Relaxed crystal structures

NaGe2VO6 (C2/c), relaxed in r2SCAN+rVV10:
{"group": "C2/c", "cell": {"a": 9.936, "b": 8.732, "c": 5.424, "beta": 104.73}, "sites": [["Na", "4e", 0, 0.3109, 0.25], ["V", "4e", 0, 0.9093, 0.25], ["Ge", "8f", 0.288, 0.0976, 0.2316], ["O", "8f", 0.1069, 0.0865, 0.1347], ["O", "8f", 0.3657, 0.2711, 0.3334], ["O", "8f", 0.3597, 0.0286, -0.0127]]}

Li2GeTcO5 (P4/nmm), relaxed in r2SCAN+rVV10:
{"group": "P4/nmm", "origin": 2, "cell": {"a": 6.903, "c": 3.965}, "sites": [["Li", "4e", 0, 0, 0.5], ["Tc", "2c", 0.25, 0.25, 0.8196], ["Ge", "2a", 0.75, 0.25, 0], ["O", "8i", 0.25, 0.5401, 0.7528], ["O", "2c", 0.25, 0.25, 0.3032]]}

NaGeOsO5 (C2/c), relaxed in r2SCAN+rVV10:
{"group": "C2/c", "cell": {"a": 6.641, "b": 8.819, "c": 7.191, "beta": 114.77}, "sites": [["Na", "4e", 0, 0.1688, 0.25], ["Os", "4b", 0.5, 0, 0.5], ["Ge", "4e", 0, 0.1881, 0.75], ["O", "4e", 0.5, 0.0635, 0.75], ["O", "8f", 0.193, 0.065, 0.9267], ["O", "8f", 0.3878, 0.2031, 0.3877]]}

Sr2GeTcO6 (Cmmm), relaxed in r2SCAN+rVV10:
{"group": "Cmmm", "cell": {"a": 15.492, "b": 7.759, "c": 3.877}, "sites": [["Sr", "4j", 0, 0.258, 0.5], ["Sr", "4f", 0.25, 0.25, 0.5], ["Tc", "4g", 0.1256, 0, 0], ["Ge", "4g", 0.3762, 0, 0], ["O", "2a", 0, 0, 0], ["O", "2b", 0.5, 0, 0], ["O", "4g", 0.2555, 0, 0], ["O", "8p", 0.1244, 0.2597, 0], ["O", "4h", 0.1272, 0, 0.5], ["O", "4h", 0.3775, 0, 0.5]]}

Ba2GeTcO6 (Cmmm), relaxed in r2SCAN+rVV10:
{"group": "Cmmm", "cell": {"a": 15.847, "b": 7.931, "c": 3.965}, "sites": [["Ba", "4j", 0, 0.255, 0.5], ["Ba", "4f", 0.25, 0.25, 0.5], ["Tc", "4g", 0.1252, 0, 0], ["Ge", "4g", 0.3756, 0, 0], ["O", "2a", 0, 0, 0], ["O", "2b", 0.5, 0, 0], ["O", "4g", 0.2549, 0, 0], ["O", "8p", 0.1246, 0.2596, 0], ["O", "4h", 0.1262, 0, 0.5], ["O", "4h", 0.3763, 0, 0.5]]}

Sr2GeTcO6 (P4/mcc), relaxed in r2SCAN+rVV10:
{"group": "P4/mcc", "cell": {"a": 5.463, "c": 7.8}, "sites": [["Sr", "4f", 0, 0.5, 0.25], ["Tc", "2b", 0, 0, 0], ["Ge", "2d", 0.5, 0.5, 0], ["O", "2a", 0, 0, 0.25], ["O", "2c", 0.5, 0.5, 0.25], ["O", "8m", 0.2879, 0.2294, 0]]}

NaCrGe2O6 (C2/c), relaxed in r2SCAN+rVV10:
{"group": "C2/c", "cell": {"a": 9.884, "b": 8.771, "c": 5.413, "beta": 106.58}, "sites": [["Na", "4e", 0, 0.307, 0.25], ["Cr", "4e", 0, 0.912, 0.25], ["Ge", "8f", 0.2902, 0.0974, 0.2275], ["O", "8f", 0.1053, 0.0831, 0.1277], ["O", "8f", 0.3613, 0.2742, 0.3228], ["O", "8f", 0.3633, 0.0239, -0.0071]]}

NaGe2MoO6 (C2/c), relaxed in r2SCAN+rVV10:
{"group": "C2/c", "cell": {"a": 10.167, "b": 8.998, "c": 5.55, "beta": 107.05}, "sites": [["Na", "4e", 0, 0.3043, 0.25], ["Mo", "4e", 0, 0.9065, 0.25], ["Ge", "8f", 0.293, 0.093, 0.2411], ["O", "8f", 0.1125, 0.0843, 0.1392], ["O", "8f", 0.3599, 0.2659, 0.3367], ["O", "8f", 0.3622, 0.0248, 0.0053]]}

CoGeO3 (C2/c), relaxed in r2SCAN+rVV10:
{"group": "C2/c", "cell": {"a": 9.589, "b": 8.971, "c": 5.14, "beta": 100.73}, "sites": [["Co", "4e", 0, 0.9067, 0.25], ["Co", "4e", 0, 0.2678, 0.25], ["Ge", "8f", 0.3019, 0.0942, 0.2125], ["O", "8f", 0.1168, 0.0899, 0.1345], ["O", "8f", 0.382, 0.2458, 0.3844], ["O", "8f", 0.3627, 0.0689, 0.9046]]}
